Relaxed point defects in AgMg2InSe4 (Pmn21)

Each is one defect in a periodic cell, named by the atoms that it adds and removes. Nearby atoms may have rearranged, and its site needn't be the most stable one. Unless it was free, the lattice is the bulk crystal's, which may come from another functional.

Se in place of one Mg atom (Ag6In6Mg11Se25, charge +2), relaxed in r2SCAN:
48
Lattice="0 7.2986 -6.9513 8.5811 0 -6.9513 -8.5811 -7.2986 -6.9513" pbc="T T T"
Se 0.025 -1.321 -18.245
Ag -0.051 1.169 -17.339
Se -0.005 -6.111 -14.764
Se -2.113 -2.441 -14.836
Se -4.288 1.265 -14.815
Se 4.253 1.339 -14.812
Se 6.457 4.854 -14.797
Se 2.179 -2.394 -14.74
Se 0.005 1.203 -14.714
Mg -2.183 -4.822 -13.893
Ag -4.279 -1.243 -13.865
Mg 2.126 2.443 -13.88
Mg -2.102 2.475 -13.892
In -0.079 -1.229 -13.839
Se 2.12 -4.853 -11.325
Se -2.169 -4.836 -11.321
Se -0.019 -1.318 -11.277
Se 2.155 2.433 -11.321
Se -2.178 2.467 -11.34
Se 6.403 2.454 -11.34
Se -4.294 -1.242 -11.212
Se 4.308 -1.215 -11.223
Se 4.291 6.051 -11.229
In -4.32 -6.067 -10.573
Mg -6.424 -2.467 -10.479
Mg 6.439 4.866 -10.473
Mg -2.152 -2.429 -10.403
Mg 2.161 -2.321 -10.425
In -4.222 1.215 -10.439
Ag -0.024 1.201 -10.387
In 4.284 1.263 -10.432
Mg 2.146 4.847 -10.448
Se 2.117 -2.471 -7.871
Se 2.156 4.836 -7.87
Se -2.106 -2.446 -7.845
Se 4.312 1.313 -7.831
Se -0.002 1.219 -7.743
Se -6.425 -4.852 -6.962
Mg -2.14 2.421 -6.969
Mg 2.149 2.409 -6.999
In 0.023 -1.242 -6.946
Ag 4.27 -1.196 -6.938
Ag -4.201 -1.115 -6.913
In 0.03 5.934 -6.937
Se 2.138 2.439 -4.402
Se 0.01 -1.342 -4.347
Mg -2.143 -2.413 -3.471
Ag -0.043 1.171 -3.519

Se in place of one Mg atom (Ag6In6Mg11Se25, charge -2), loosely relaxed in r2SCAN:
48
Lattice="0 7.2986 -6.9513 8.5811 0 -6.9513 -8.5811 -7.2986 -6.9513" pbc="T T T"
Se 0.039 -1.328 -18.157
Ag 0.197 1.321 -17.287
Se -2.323 -2.192 -14.757
Se 0.72 -4.491 -14.702
Se 2.199 -2.127 -14.689
Se 4.309 1.29 -14.715
Se 6.464 4.675 -14.748
Se -0.01 1.318 -14.628
Mg -1.844 -4.636 -13.987
In -0.053 -1.215 -13.925
Mg -2.206 2.422 -13.898
Mg 2.174 2.415 -13.855
Ag -4.394 -0.761 -13.759
Se 2.28 -4.923 -11.518
Se -2.046 -4.869 -11.395
Se 0.021 -1.356 -11.296
Se -2.17 2.367 -11.297
Se 2.253 2.42 -11.262
Se 6.451 2.452 -11.296
Se 4.342 6.069 -11.231
Se -4.334 -1.292 -11.142
Se 4.366 -1.268 -11.062
Mg 2.16 -2.604 -10.53
Mg -2.149 -2.471 -10.476
In -4.145 -6.044 -10.369
In -4.367 1.215 -10.388
Ag 0.021 1.156 -10.389
Mg 2.235 4.858 -10.383
Mg 6.467 4.874 -10.359
In 4.37 1.224 -10.317
Mg -6.484 -2.563 -10.235
Se 7.987 0.681 -8.179
Se -4.391 -5.688 -7.877
Se 2.217 -2.5 -7.916
Se -2.085 -2.442 -7.879
Se 2.199 4.876 -7.806
Se 0.08 1.176 -7.704
Se 4.389 1.416 -7.746
In 0.085 -1.349 -7.034
Ag 4.352 -1.138 -6.963
Mg 2.22 2.454 -6.96
Mg -2.108 2.307 -6.91
In 0.01 5.897 -6.848
Ag -4.118 -1.155 -6.732
Se 0.058 -1.522 -4.438
Se 2.288 2.422 -4.414
Ag 0.12 1.071 -3.813
Mg -2.085 -2.544 -3.417

Se in place of one Mg atom (Ag6In6Mg11Se25, charge +1, atomic moments summing to 0.7 μB), relaxed in r2SCAN:
48
Lattice="0 7.2986 -6.9513 8.5811 0 -6.9513 -8.5811 -7.2986 -6.9513" pbc="T T T"
Se 0.035 -1.346 -18.256
Ag -0.096 1.141 -17.336
Se -0.122 -6.185 -14.782
Se -2.055 -2.461 -14.838
Se 2.224 -2.306 -14.783
Se -4.307 1.286 -14.776
Se 4.268 1.349 -14.836
Se 6.466 4.82 -14.806
Se 0 1.253 -14.708
Mg -2.199 -4.857 -13.909
Ag -4.213 -1.206 -13.922
In -0.004 -1.198 -13.898
Mg -2.165 2.444 -13.946
Mg 2.141 2.452 -13.908
Se 1.68 -4.631 -13.707
Se -2.165 2.46 -11.37
Se -2.181 -4.845 -11.348
Se 0 -1.313 -11.315
Se 2.167 2.434 -11.341
Se 6.407 2.441 -11.345
Se 2.126 -4.857 -11.228
Se -4.278 -1.255 -11.244
Se 4.312 -1.227 -11.215
Se 4.307 6.059 -11.221
Mg -6.406 -2.479 -10.467
In -4.216 1.203 -10.478
Mg 6.444 4.858 -10.469
In -4.283 -6.072 -10.42
Mg -2.132 -2.439 -10.444
Mg 2.149 -2.339 -10.419
Ag -0.02 1.2 -10.392
In 4.284 1.256 -10.439
Mg 2.174 4.843 -10.438
Se -2.082 -2.448 -7.878
Se 2.149 -2.445 -7.861
Se 2.172 4.818 -7.857
Se 4.276 1.315 -7.845
Se 0.003 1.211 -7.74
In 0.033 -1.259 -6.954
Mg -2.143 2.402 -6.97
Mg 2.141 2.407 -6.956
Ag 4.322 -1.181 -6.922
Ag -4.128 -1.088 -6.896
In 0.037 5.925 -6.948
Se 0.02 -1.372 -4.356
Se 2.179 2.418 -4.374
Mg -2.138 -2.438 -3.478
Ag -0.01 1.15 -3.549

Se in place of one Mg atom (Ag6In6Mg11Se25, charge -1, atomic moments summing to 0.7 μB), relaxed in r2SCAN:
48
Lattice="0 7.2986 -6.9513 8.5811 0 -6.9513 -8.5811 -7.2986 -6.9513" pbc="T T T"
Se 0.04 -1.312 -18.155
Ag 0.206 1.309 -17.305
Se 4.288 1.318 -14.752
Se 6.486 4.71 -14.755
Se 0.734 -4.277 -14.711
Se -2.17 -2.317 -14.74
Se 2.242 -2.068 -14.728
Se -0.055 1.358 -14.648
Mg -1.991 -4.797 -13.889
In -0.002 -1.108 -13.863
Ag -4.302 -0.915 -13.852
Mg -2.289 2.432 -13.898
Mg 2.153 2.434 -13.865
Se 2.262 -4.909 -11.533
Se -2.08 -4.889 -11.326
Se 0.041 -1.342 -11.271
Se -2.172 2.368 -11.31
Se 2.234 2.404 -11.277
Se 6.436 2.451 -11.299
Se -4.292 -1.275 -11.194
Se 4.335 6.061 -11.202
Se 4.369 -1.275 -11.085
Mg 2.176 -2.598 -10.517
Mg -2.134 -2.461 -10.476
In -4.211 -6.056 -10.352
In -4.365 1.226 -10.426
Ag 0.011 1.177 -10.363
In 4.351 1.212 -10.35
Mg 2.223 4.832 -10.391
Mg 6.469 4.868 -10.377
Mg -6.428 -2.486 -10.314
Se 8.189 0.786 -8.108
Se -2.102 -2.454 -7.888
Se 2.209 -2.488 -7.911
Se -4.483 -5.793 -7.834
Se 4.366 1.355 -7.761
Se 2.193 4.832 -7.81
Se 0.058 1.167 -7.692
In 0.068 -1.356 -7.026
Ag 4.358 -1.184 -6.926
Mg -2.12 2.323 -6.919
Mg 2.202 2.415 -6.938
In 0.029 5.877 -6.833
Ag -4.074 -1.092 -6.744
Se 0.056 -1.518 -4.428
Se 2.252 2.439 -4.387
Ag 0.077 1.058 -3.827
Mg -2.087 -2.544 -3.432

Ag in place of one Se atom (Ag7In6Mg12Se23, charge +1), loosely relaxed in r2SCAN:
48
Lattice="0 7.2986 -6.9513 8.5811 0 -6.9513 -8.5811 -7.2986 -6.9513" pbc="T T T"
Se 0.022 -1.391 -18.264
Ag -0.488 0.928 -17.261
Ag 1.638 2.574 -16.576
Se -2.123 -2.416 -14.831
Se 2.208 -2.408 -14.831
Se -4.257 1.294 -14.845
Se 6.503 4.764 -14.797
Se 4.313 1.307 -14.739
Se -0.058 -6.113 -14.626
Se 0.053 1.238 -14.645
Mg -2.167 -4.828 -13.956
In 0.043 -1.309 -13.966
Mg -2.158 2.44 -13.861
Ag -4.267 -1.183 -13.8
Mg 2.277 2.381 -13.682
Se -2.147 -4.692 -11.381
Se 0.078 -1.373 -11.36
Se -2.24 2.414 -11.301
Se 6.421 2.439 -11.29
Se 4.317 6.052 -11.278
Se 4.43 -1.198 -11.221
Se -4.242 -0.994 -11.19
Se 2.138 2.421 -11.158
In -4.125 -6.091 -10.487
Mg -6.296 -2.254 -10.464
Mg 2.29 -2.249 -10.461
In -4.625 1.572 -10.499
Mg -2.154 -2.262 -10.419
Ag -0.116 1.1 -10.361
In 4.311 1.258 -10.356
Mg 6.431 4.845 -10.449
Mg 2.211 4.863 -10.349
Mg -6.514 -4.909 -8.265
Se -2.062 -2.485 -7.863
Se 2.099 -2.54 -7.868
Se 2.169 4.819 -7.768
Se 0.038 1.186 -7.693
Se 4.268 1.296 -7.746
Ag 4.334 -1.265 -7.004
In 0.012 5.992 -6.97
In 0.014 -1.278 -6.905
Ag -4.161 -1.172 -6.933
Mg -2.137 2.356 -6.921
Mg 2.129 2.411 -6.85
Se 0.077 -1.353 -4.311
Se 2.224 2.483 -4.172
Mg -2.059 -2.497 -3.468
Ag -0.048 1.136 -3.4

Ag in place of one Se atom (Ag7In6Mg12Se23, charge +3), loosely relaxed in r2SCAN:
48
Lattice="0 7.2986 -6.9513 8.5811 0 -6.9513 -8.5811 -7.2986 -6.9513" pbc="T T T"
Se 0.037 -1.369 -18.242
Ag 0.001 1.224 -18.192
Se -2.224 -2.55 -14.934
Se -4.265 1.171 -14.922
Se -0.041 -6.13 -14.75
Se 4.316 1.184 -14.835
Se 6.479 4.748 -14.839
Mg -2.238 -4.985 -14.023
In -0.007 -1.993 -13.903
Ag -4.269 -1.24 -13.845
Mg 2.717 2.766 -13.774
Se -2.207 -4.789 -11.461
Se 2.248 -4.825 -11.506
Se -0.018 -1.317 -11.46
Se 6.415 2.365 -11.414
Se 4.409 6.066 -11.367
Se -4.323 -1.247 -11.251
Se 4.211 -1.202 -11.319
Se -2.204 2.467 -11.344
Se 2.162 2.504 -11.347
In -4.263 -6.066 -10.576
Mg -2.169 -2.408 -10.556
Mg 2.117 -2.448 -10.576
Mg 6.47 4.774 -10.57
Mg -6.414 -2.547 -10.547
Ag -0.027 1.141 -10.502
In -4.334 1.212 -10.473
In 4.277 1.245 -10.488
Mg 2.316 4.972 -10.502
Ag 0.023 3.627 -9.234
Se -6.355 -2.551 -7.955
Se -2.046 -2.458 -8
Se 2.068 -2.478 -8.024
Se 4.238 1.213 -7.911
Se 2.115 4.797 -7.896
Se 0.044 1.119 -7.813
Mg -6.403 -5.034 -7.138
Ag -4.184 -1.341 -6.97
Ag 4.203 -1.281 -7.045
Mg -2.111 2.28 -7.016
Mg 2.166 2.352 -6.97
In 0.025 -1.342 -6.933
In -0.005 6.035 -6.923
Mg -2.738 -4.526 -6.826
Se 2.124 2.335 -4.418
Se 0.002 -1.457 -4.349
Mg -2.303 -2.36 -3.539
Ag -0.058 1.068 -3.499

Ag in place of one Se atom (Ag7In6Mg12Se23, charge -1), loosely relaxed in r2SCAN:
48
Lattice="0 7.2986 -6.9513 8.5811 0 -6.9513 -8.5811 -7.2986 -6.9513" pbc="T T T"
Se 0 -1.347 -18.312
Ag 0.002 1.163 -17.402
Se 2.077 -2.457 -14.854
Se 6.468 4.847 -14.857
Se 0.026 -6.091 -14.755
Se -2.068 -2.466 -14.845
Se 0.006 1.182 -14.768
Se -4.262 1.306 -14.77
Se 4.267 1.314 -14.766
Mg -2.1 -4.843 -13.966
Ag -4.234 -1.247 -13.968
Mg -2.072 2.371 -13.915
Mg 2.07 2.372 -13.901
In 0.006 -1.28 -13.625
Se -2.153 -4.815 -11.364
Se 2.164 -4.805 -11.374
Se -4.303 -1.199 -11.275
Se -2.175 2.376 -11.314
Se 2.178 2.391 -11.306
Se 6.422 2.429 -11.298
Se 4.303 -1.237 -11.168
Se 4.295 6.062 -11.179
Ag -0.009 -0.982 -10.967
Mg 2.031 4.912 -10.513
In -4.267 -6.051 -10.424
Mg -6.436 -2.429 -10.44
In 4.313 1.244 -10.389
In -4.332 1.252 -10.411
Mg 6.439 4.851 -10.429
Mg -2.334 -2.512 -10.259
Mg 2.304 -2.517 -10.241
Ag -0.006 1.748 -10.003
In -0.019 -1.222 -8.265
Se 2.133 4.849 -7.91
Se 4.302 1.334 -7.793
Se -2.276 -2.509 -7.733
Se 2.234 -2.505 -7.715
Se 0.008 1.299 -7.447
Mg -6.417 -4.841 -7.033
In 0.014 6.032 -7.008
Ag -4.44 -1.192 -6.861
Ag 4.384 -1.157 -6.866
Mg -2.194 2.468 -6.925
Mg 2.194 2.484 -6.906
Se -0.002 -1.452 -4.647
Se 2.18 2.439 -4.329
Mg -2.017 -2.408 -3.555
Ag 0.008 0.893 -3.545

Ag in place of one Se atom (Ag7In6Mg12Se23, charge -3), relaxed in r2SCAN:
48
Lattice="0 7.2986 -6.9513 8.5811 0 -6.9513 -8.5811 -7.2986 -6.9513" pbc="T T T"
Se -0.056 -1.295 -18.319
Ag -0.126 1.175 -17.429
Se 2.062 -2.289 -14.981
Se -0.064 -6.09 -14.772
Se -2.083 -2.368 -14.803
Se 0.061 1.376 -14.828
Se 6.497 4.764 -14.809
Se 4.382 1.214 -14.494
Mg -2.098 -4.737 -13.865
Ag -4.218 -1.129 -13.85
Mg -2.069 2.47 -13.895
Mg 2.221 2.374 -13.795
In 0.027 -1.019 -13.624
Se 1.217 -4.232 -11.697
Se -1.906 2.336 -11.356
Se -2.364 -4.709 -11.275
Se -4.353 -0.905 -11.199
Se 2.186 2.312 -11.196
Se 6.455 2.471 -11.233
Ag 0.161 -1.961 -11.14
Se 4.265 6.103 -11.127
Se 4.45 -1.345 -11.042
Ag 0.038 0.684 -10.746
Mg -6.399 -2.281 -10.538
In -4.43 -5.992 -10.365
In 4.363 1.172 -10.382
Mg 2.066 4.834 -10.417
Mg 6.411 4.895 -10.372
In -4.366 1.726 -10.291
Mg -2.507 -2.332 -10.214
Mg 2.826 -3.103 -10.088
In 0.051 -1.292 -8.518
Se -4.376 -5.862 -7.753
Se 0.051 1.269 -7.779
Se 4.351 1.365 -7.76
Se 2.17 4.861 -7.813
Se 2.282 -2.501 -7.671
Se -2.25 -2.417 -7.702
Mg -6.592 -4.639 -7.118
In -0.004 6.038 -7.02
Mg -2.064 2.341 -6.857
Mg 2.138 2.405 -6.948
Ag 4.434 -1.142 -6.849
Ag -4.462 -1.285 -6.712
Se 0.118 -1.417 -4.568
Se 2.071 2.529 -4.364
Mg -1.842 -2.534 -3.539
Ag -0.009 0.92 -3.53

Ag in place of one Se atom (Ag7In6Mg12Se23, charge +2, atomic moments summing to 0.5 μB), loosely relaxed in r2SCAN:
48
Lattice="0 7.2986 -6.9513 8.5811 0 -6.9513 -8.5811 -7.2986 -6.9513" pbc="T T T"
Se 0.015 -1.322 -18.262
Ag -0.403 1.013 -17.22
Ag 1.849 2.539 -16.44
Se -2.129 -2.428 -14.859
Se 2.195 -2.415 -14.855
Se -4.268 1.298 -14.871
Se 6.508 4.762 -14.801
Se 4.262 1.285 -14.684
Se -0.065 -6.116 -14.648
Se 0.067 1.24 -14.63
Mg -2.169 -4.838 -13.973
In 0.029 -1.329 -14
Ag -4.262 -1.17 -13.889
Mg -2.177 2.435 -13.919
Mg 2.216 2.387 -13.592
Se -2.137 -4.726 -11.4
Se 0.014 -1.341 -11.387
Se -4.253 -1.09 -11.257
Se 6.429 2.45 -11.313
Se -2.227 2.458 -11.336
Se 4.302 6.047 -11.286
Se 4.4 -1.168 -11.217
Se 2.134 2.437 -11.099
In -4.14 -6.095 -10.517
Mg -6.35 -2.286 -10.486
Mg 6.434 4.866 -10.477
Mg -2.156 -2.331 -10.431
Mg 2.204 -1.992 -10.371
Ag -0.123 1.125 -10.373
In -4.375 1.355 -10.396
In 4.337 1.296 -10.335
Mg 2.206 4.892 -10.319
Mg -6.53 -4.919 -8.3
Se 2.124 -2.556 -7.866
Se -2.087 -2.476 -7.876
Se 2.157 4.812 -7.751
Se 0.028 1.168 -7.715
Se 4.261 1.284 -7.739
Ag 4.365 -1.259 -6.993
In 0.014 6.004 -6.965
In -0.009 -1.287 -6.913
Ag -4.203 -1.23 -6.91
Mg -2.117 2.371 -6.931
Mg 2.118 2.4 -6.856
Se 0.07 -1.367 -4.33
Se 2.203 2.464 -4.188
Mg -2.079 -2.448 -3.457
Ag -0.075 1.107 -3.407

Ag in place of one Mg atom (Ag7In6Mg11Se24, charge -1), relaxed in r2SCAN:
48
Lattice="0 7.2986 -6.9513 8.5811 0 -6.9513 -8.5811 -7.2986 -6.9513" pbc="T T T"
Se -0.006 -1.342 -18.277
Ag -0.03 1.174 -17.33
Se -2.093 -2.468 -14.809
Se 2.146 -2.366 -14.849
Se -4.25 1.286 -14.792
Se 4.309 1.337 -14.765
Se 6.463 4.821 -14.821
Se -0.036 -6.101 -14.737
Se 0.001 1.246 -14.666
Mg -2.119 -4.894 -13.935
In 0.041 -1.254 -13.937
Ag -4.276 -1.201 -13.894
Mg -2.161 2.417 -13.923
Mg 2.152 2.433 -13.927
Se -2.175 -4.846 -11.358
Se 0.012 -1.334 -11.316
Se -2.189 2.447 -11.336
Se 2.164 2.456 -11.339
Se 6.393 2.463 -11.345
Se 2.143 -4.861 -11.248
Se -4.277 -1.224 -11.221
Se 4.294 -1.222 -11.203
Se 4.296 6.072 -11.227
Mg -2.141 -2.437 -10.455
In -4.278 -6.043 -10.398
Mg 2.149 -2.459 -10.436
Mg -6.431 -2.425 -10.439
Ag -0.026 1.18 -10.415
In -4.333 1.261 -10.426
In 4.28 1.258 -10.439
Mg 2.159 4.871 -10.434
Mg 6.434 4.875 -10.429
Se -2.119 -2.453 -7.868
Se 2.133 -2.443 -7.852
Se 2.107 4.833 -7.862
Se 4.276 1.338 -7.84
Se 0.012 1.211 -7.743
In 0 -1.272 -6.969
Mg -2.128 2.424 -6.966
In -0.012 6.076 -6.981
Ag -6.443 -4.831 -6.943
Ag -4.286 -1.18 -6.916
Ag 4.313 -1.181 -6.935
Mg 2.141 2.436 -6.941
Se 0.001 -1.348 -4.369
Se 2.173 2.443 -4.375
Mg -2.151 -2.446 -3.49
Ag -0.037 1.175 -3.463

Ag in place of one In atom (Ag7In5Mg12Se24, charge -2), relaxed in r2SCAN:
48
Lattice="0 7.2986 -6.9513 8.5811 0 -6.9513 -8.5811 -7.2986 -6.9513" pbc="T T T"
Se -0.002 -1.327 -18.248
Ag -0.026 1.23 -17.287
Se -2.147 -2.497 -14.853
Se 2.151 -2.481 -14.842
Se -4.276 1.296 -14.768
Se 4.278 1.348 -14.789
Se 6.477 4.844 -14.824
Se 0.006 -6.078 -14.687
Se -0.005 1.249 -14.678
Mg -2.154 -4.806 -13.953
Ag -4.233 -1.253 -13.908
Ag -0.003 -1.293 -13.86
Mg -2.08 2.408 -13.943
Mg 2.066 2.402 -13.943
Se -2.193 -4.827 -11.357
Se 2.173 -4.845 -11.356
Se 6.394 2.451 -11.362
Se -2.185 2.467 -11.333
Se 2.162 2.468 -11.333
Se 0.003 -1.335 -11.207
Se -4.281 -1.224 -11.232
Se 4.283 -1.22 -11.2
Se 4.291 6.093 -11.215
In -4.28 -6.021 -10.41
Mg -6.411 -2.428 -10.375
Mg -2.101 -2.399 -10.415
Mg 2.091 -2.422 -10.427
Ag -0.031 1.145 -10.404
In -4.31 1.248 -10.448
In 4.27 1.26 -10.441
Mg 2.153 4.877 -10.445
Mg 6.422 4.859 -10.38
Se 2.095 4.845 -7.868
Se 2.17 -2.453 -7.835
Se -2.155 -2.435 -7.818
Se 4.278 1.308 -7.836
Se 0.01 1.23 -7.713
Mg -6.408 -4.8 -7.005
In 0.01 -1.286 -7.021
Mg -2.151 2.426 -6.982
Mg 2.152 2.44 -6.959
Ag -4.366 -1.201 -6.933
Ag 4.317 -1.187 -6.913
In 0.001 6.055 -6.927
Se 0.004 -1.333 -4.387
Se 2.17 2.451 -4.389
Mg -2.152 -2.425 -3.506
Ag -0.021 1.183 -3.449

Ag in place of one In atom (Ag7In5Mg12Se24, charge -1, atomic moments summing to 0.7 μB), relaxed in r2SCAN:
48
Lattice="0 7.2986 -6.9513 8.5811 0 -6.9513 -8.5811 -7.2986 -6.9513" pbc="T T T"
Se 0.001 -1.313 -18.262
Ag -0.031 1.22 -17.297
Se 2.089 -2.449 -14.874
Se -2.073 -2.506 -14.824
Se -4.284 1.322 -14.764
Se 4.286 1.332 -14.787
Se 6.484 4.849 -14.823
Se 0 -6.079 -14.698
Se 0.06 1.25 -14.686
Mg -2.163 -4.857 -13.929
Ag 0.006 -1.252 -13.856
Ag -4.19 -1.239 -13.915
Mg -2.067 2.369 -13.909
Mg 2.12 2.452 -13.924
Se 6.394 2.449 -11.353
Se -2.189 -4.839 -11.339
Se 2.161 -4.824 -11.345
Se -2.18 2.462 -11.322
Se 2.158 2.466 -11.327
Se -0.046 -1.321 -11.226
Se -4.288 -1.212 -11.237
Se 4.269 -1.221 -11.226
Se 4.306 6.075 -11.196
Mg -6.422 -2.43 -10.452
In -4.285 -6.038 -10.415
Mg -2.133 -2.416 -10.406
Mg 2.079 -2.393 -10.434
Ag -0.027 1.154 -10.398
In -4.314 1.267 -10.446
In 4.267 1.256 -10.446
Mg 6.447 4.85 -10.397
Mg 2.154 4.873 -10.437
Se 2.138 4.847 -7.852
Se -2.169 -2.478 -7.808
Se 2.146 -2.421 -7.845
Se 4.275 1.305 -7.84
Se -0.002 1.227 -7.716
Mg -6.449 -4.814 -6.982
In -0.012 -1.271 -6.991
Ag -4.376 -1.22 -6.969
Mg -2.148 2.434 -6.975
Mg 2.145 2.426 -6.961
Ag 4.321 -1.196 -6.905
In 0.016 6.052 -6.946
Se 0 -1.339 -4.371
Se 2.171 2.438 -4.386
Mg -2.164 -2.421 -3.503
Ag -0.027 1.176 -3.458

Mg in place of one Se atom (Ag6In6Mg13Se23, charge +2), loosely relaxed in r2SCAN:
48
Lattice="0 7.2986 -6.9513 8.5811 0 -6.9513 -8.5811 -7.2986 -6.9513" pbc="T T T"
Se 0.082 -1.349 -18.219
Ag -0.376 0.938 -17.087
Se 4.225 1.411 -14.955
Se -2.116 -2.423 -14.86
Se 2.229 -2.458 -14.792
Se -4.226 1.269 -14.832
Se 6.506 4.863 -14.759
Se 0.002 1.216 -14.549
Se 0.14 -5.946 -14.29
In 0.047 -1.307 -14.018
Mg -2.188 -4.791 -13.936
Ag -4.257 -1.209 -13.792
Mg -2.17 2.441 -13.762
Mg 2.214 2.374 -13.811
Mg 1.072 -4.714 -11.984
Se 0.158 -1.88 -11.422
Se 6.508 2.415 -11.387
Se -2.065 -4.736 -11.322
Se 4.337 5.965 -11.261
Se -6.254 -4.857 -11.157
Se 4.386 -1.211 -11.229
Se -4.202 -1.027 -11.189
Se -2.283 2.321 -11.222
Se 2.135 2.306 -11.232
In -4.869 1.579 -10.695
In -4.038 -6.21 -10.454
Mg -6.241 -2.275 -10.454
Ag -0.083 0.874 -10.456
Mg 6.486 4.804 -10.479
In 4.396 1.281 -10.433
Mg 2.182 4.766 -10.376
Mg -2.173 -2.285 -10.28
Mg 2.25 -1.651 -10.018
Mg -6.409 -4.914 -8.48
Se 0.023 1.15 -7.765
Se 4.298 1.332 -7.806
Se 2.18 4.816 -7.784
Se -2.109 -2.452 -7.727
Se 2.08 -2.464 -7.671
Mg -2.181 2.375 -7.069
Ag 4.315 -1.192 -6.97
Ag -4.227 -0.993 -6.965
Mg 2.116 2.389 -6.918
In 0.058 5.996 -6.931
In -0.028 -1.245 -6.759
Se 0.04 -1.325 -4.165
Mg -2.106 -2.557 -3.437
Ag 0.04 1.214 -3.38

Mg in place of one Se atom (Ag6In6Mg13Se23, charge +4), loosely relaxed in r2SCAN:
48
Lattice="0 7.2986 -6.9513 8.5811 0 -6.9513 -8.5811 -7.2986 -6.9513" pbc="T T T"
Se 0.079 -1.254 -18.335
Se -2.103 -2.305 -14.9
Se 2.229 -2.312 -14.868
Se 6.459 4.741 -14.656
Se 0.113 -6.162 -14.519
Se 0.021 1.287 -14.513
Se 4.397 1.257 -14.518
In 0.054 -1.26 -14.017
Ag -4.268 -1.061 -13.988
Mg 2.214 2.461 -13.886
Mg -2.17 2.445 -13.661
Mg -0.296 -6.164 -12.011
Se -2.358 -4.693 -11.71
Se 0.026 -1.484 -11.42
Se -4.176 -1.041 -11.325
Se 2.171 2.376 -11.33
Se 4.285 6.038 -11.284
Se 4.382 -1.243 -11.203
Se -6.33 -4.743 -11.122
Se -1.955 2.499 -11.135
Se 6.528 2.474 -11.073
In -4.189 -6.152 -10.481
Mg -2.144 -2.355 -10.468
Mg -6.282 -2.178 -10.454
In 4.307 1.252 -10.472
Mg 6.458 4.986 -10.501
Mg 2.205 4.766 -10.398
Ag 0.146 0.922 -10.323
Mg 2.155 -1.642 -10.145
In -3.635 1.046 -9.998
Ag -1.133 -5.084 -9.543
Mg -6.444 -4.788 -8.332
Se -4.213 -5.893 -7.892
Se -1.996 -2.552 -7.893
Se 4.294 1.28 -7.865
Se 2.162 -2.451 -7.789
Mg 6.489 2.48 -7.807
Se 2.307 4.724 -7.813
Se 0.065 1.146 -7.664
In 0.116 5.753 -7.082
Ag 4.336 -1.167 -6.963
Ag -4.102 -1.341 -6.879
Mg 2.195 2.332 -6.851
In 0.047 -1.307 -6.814
Mg -2 2.363 -6.725
Se 0.045 -1.391 -4.219
Ag 0.122 1.109 -3.546
Mg -2.126 -2.392 -3.294

Mg in place of one Se atom (Ag6In6Mg13Se23, charge -2), relaxed in r2SCAN:
48
Lattice="0 7.2986 -6.9513 8.5811 0 -6.9513 -8.5811 -7.2986 -6.9513" pbc="T T T"
Se 0.17 -1.321 -18.284
Ag 0.587 1.226 -17.461
Se 2.136 -2.284 -14.934
Se 0.097 1.279 -14.865
Se 0.036 -6.118 -14.757
Se -1.953 -2.542 -14.833
Se 4.289 1.443 -14.802
Se 6.502 4.851 -14.769
Se -4.336 1.367 -14.641
Mg 2.123 2.497 -13.955
Ag -4.05 -1.213 -13.927
Mg -1.978 2.357 -13.859
Mg -2.054 -4.882 -13.833
In 0.065 -1.203 -13.511
Se 0.983 -3.78 -11.759
Se -2.198 -5.289 -11.255
Mg -1.428 -0.286 -11.29
Se -2.187 2.244 -11.274
Se 2.249 2.311 -11.319
Se 6.496 2.421 -11.297
Se -3.864 -1.464 -11.239
Se 4.53 -1.271 -11.229
Se 4.316 5.882 -11.146
In -4.938 1.181 -10.59
Mg -6.239 -2.452 -10.501
In 4.407 1.202 -10.378
Mg 2.115 4.748 -10.364
Mg 6.575 4.834 -10.399
In -4.397 -6.268 -10.309
Mg 2.585 -2.59 -10.315
Mg -2.438 -3.146 -9.996
Ag 0.091 1.857 -9.924
In -0.14 -1.124 -8.788
Se 2.101 -2.35 -7.882
Se 4.347 1.312 -7.778
Se 2.249 4.818 -7.776
Se -2.141 -2.519 -7.596
Se 0.036 1.223 -7.402
Mg -6.552 -4.64 -6.987
Ag -4.319 -1.045 -6.969
In 0.086 6.023 -6.984
Ag 4.295 -1.186 -6.858
Mg -2.161 2.426 -6.929
Mg 2.21 2.401 -6.864
Se 0.134 -1.557 -4.497
Se 2.172 2.379 -4.277
Mg -1.881 -2.526 -3.464
Ag -0.017 0.829 -3.529

Mg in place of one Se atom (Ag6In6Mg13Se23, charge +3, atomic moments summing to 0.5 μB), loosely relaxed in r2SCAN:
48
Lattice="0 7.2986 -6.9513 8.5811 0 -6.9513 -8.5811 -7.2986 -6.9513" pbc="T T T"
Se 0.047 -1.288 -18.293
Se 2.229 -2.41 -14.859
Se -2.111 -2.348 -14.895
Se -4.205 1.357 -14.846
Se 6.489 4.734 -14.766
Se 4.343 1.244 -14.691
Se 0.081 1.247 -14.521
Se 0.072 -6.126 -14.379
Mg -2.163 -4.787 -14.252
In 0.07 -1.307 -14.029
Ag -4.242 -1.105 -13.885
Mg 2.276 2.383 -13.774
Mg -2.13 2.385 -13.684
Mg -0.123 -6.115 -11.796
Se -2.256 -4.618 -11.536
Se 0.098 -1.508 -11.409
Se 4.447 -1.268 -11.251
Se -4.284 -0.953 -11.273
Se 6.472 2.445 -11.254
Se 4.326 6.044 -11.311
Se -2.079 2.376 -11.163
Se 2.184 2.375 -11.229
Se -6.308 -4.794 -11.125
In -4.123 -6.151 -10.468
Mg -6.285 -2.23 -10.462
Mg 6.444 4.888 -10.496
Mg -2.191 -2.065 -10.433
In 4.335 1.212 -10.432
Mg 2.26 4.786 -10.366
Mg 2.278 -2.064 -10.284
Ag 0.07 0.949 -10.347
In -4.429 1.531 -10.348
Ag -0.751 -4.58 -9.447
Mg -6.466 -4.887 -8.343
Se -1.951 -2.554 -7.887
Se 2.171 -2.547 -7.825
Se 4.31 1.256 -7.819
Se 2.276 4.757 -7.784
Se 0.078 1.142 -7.686
Ag -4.124 -1.272 -6.955
Ag 4.344 -1.253 -7.012
In 0.076 5.797 -7.04
Mg -2.081 2.318 -6.9
Mg 2.187 2.342 -6.877
In 0.114 -1.297 -6.847
Se 0.118 -1.377 -4.247
Ag 0.05 1.158 -3.639
Mg -2.034 -2.497 -3.427
